Relaxed structures: monolayer PtS2 on NbSe2

The learned potential PET-MAD placed the sheet on the contact. DFT then relaxed the sheet and the contact's outer planes.

The sheet on a slab of the contact (Nb2PtS2Se4), relaxed in r2SCAN+rVV10:
9
Lattice="3.5233 0 0 -1.7616 3.0513 0 0 0 28.9262" pbc="T T F"
Se 0 2.034 6.982
Nb 1.762 1.017 8.637
Se 0 2.034 10.272
Se -0.009 0.048 13.307
Nb 1.753 1.066 14.953
Se -0.009 0.051 16.592
S -0.012 2.111 19.485
Pt 1.75 1.094 20.724
S -0.012 0.077 21.975

The sheet on a slab of the contact (Nb26Pt12S24Se52), relaxed in r2SCAN+rVV10:
114
Lattice="0 12.205 0 -10.5698 -6.1025 0 0 0 29.587" pbc="T T F"
Se -10.028 -4.225 7.025
Se -7.589 -1.878 7.025
Se -1.897 -0.469 7.025
Se -5.149 0.469 7.025
Se -8.402 1.408 7.025
Se -2.71 2.817 7.025
Se -5.963 3.755 7.025
Se -9.215 4.694 7.025
Se -0.271 5.164 7.025
Se -3.523 6.103 7.025
Se -6.776 7.041 7.025
Se -1.084 8.45 7.025
Se -4.336 9.389 7.025
Nb -6.234 -3.286 8.725
Nb -9.486 -2.347 8.725
Nb -3.794 -0.939 8.725
Nb -7.047 0 8.725
Nb -10.299 0.939 8.725
Nb -1.355 1.408 8.725
Nb -4.607 2.347 8.725
Nb -7.86 3.286 8.725
Nb -2.168 4.694 8.725
Nb -5.42 5.633 8.725
Nb -8.673 6.572 8.725
Nb -2.981 7.98 8.725
Nb -0.542 10.327 8.725
Se -10.028 -4.225 10.407
Se -7.589 -1.878 10.407
Se -1.897 -0.469 10.407
Se -5.149 0.469 10.407
Se -8.402 1.408 10.407
Se -2.71 2.817 10.407
Se -5.963 3.755 10.407
Se -9.215 4.694 10.407
Se -0.271 5.164 10.407
Se -3.523 6.103 10.407
Se -6.776 7.041 10.407
Se -1.084 8.45 10.407
Se -4.336 9.389 10.407
Se -3.269 0.945 13.431
Se -6.482 1.904 13.44
Se -0.849 3.289 13.441
Se -4.063 4.228 13.39
Se -7.296 5.175 13.429
Se -1.628 6.555 13.414
Se -4.865 7.484 13.433
Se -8.147 -3.758 13.471
Se -5.681 -1.417 13.463
Se -8.946 -0.453 13.461
Se -0.018 0.01 13.504
Se -9.731 2.824 13.495
Se -2.442 9.829 13.484
Nb -6.198 -3.35 15.115
Nb -9.559 -2.337 15.117
Nb -3.735 -0.892 15.142
Nb -7.02 0.052 15.11
Nb -10.397 0.949 15.143
Nb -4.574 2.43 15.143
Nb -2.238 4.693 15.143
Nb -5.366 5.588 15.144
Nb -8.638 6.496 15.149
Nb -1.423 1.428 15.157
Nb -7.806 3.333 15.153
Nb -2.961 7.903 15.152
Nb -0.556 10.31 15.175
Se -8.15 -3.736 16.768
Se -5.697 -1.427 16.763
Se -8.927 -0.455 16.768
Se -0.015 0.025 16.823
Se -6.471 1.878 16.826
Se -9.717 2.811 16.823
Se -0.835 3.311 16.836
Se -4.89 7.489 16.839
Se -2.462 9.822 16.834
Se -3.279 0.94 16.868
Se -4.062 4.227 16.907
Se -7.291 5.18 16.875
Se -1.624 6.551 16.885
S -7.484 -3.954 20.112
S -9.27 -0.921 20.118
S -5.749 -0.891 20.117
S -2.225 -0.894 20.073
S -7.512 2.146 20.101
S -0.453 2.142 20.095
S -3.993 2.159 20.105
S -9.254 5.198 20.071
S -5.729 5.203 20.104
S -2.222 5.184 20.107
S -0.463 8.235 20.077
S -3.974 8.254 20.1
Pt -9.26 -4.977 21.333
Pt -3.976 -1.915 21.338
Pt -9.271 1.127 21.34
Pt -2.221 1.13 21.333
Pt -7.504 4.185 21.335
Pt -2.215 7.229 21.339
Pt -0.457 10.283 21.307
Pt -7.502 -1.922 21.361
Pt -5.748 1.137 21.355
Pt -3.981 4.181 21.359
Pt -0.459 4.171 21.354
Pt -5.731 7.234 21.354
S -9.265 -2.954 22.598
S -5.728 -2.934 22.6
S -7.513 0.119 22.601
S -3.978 0.118 22.59
S -0.456 0.104 22.565
S -9.275 3.17 22.57
S -5.751 3.173 22.603
S -2.221 3.152 22.602
S -7.5 6.213 22.588
S -3.97 6.218 22.605
S -0.461 6.21 22.594
S -2.208 9.272 22.571
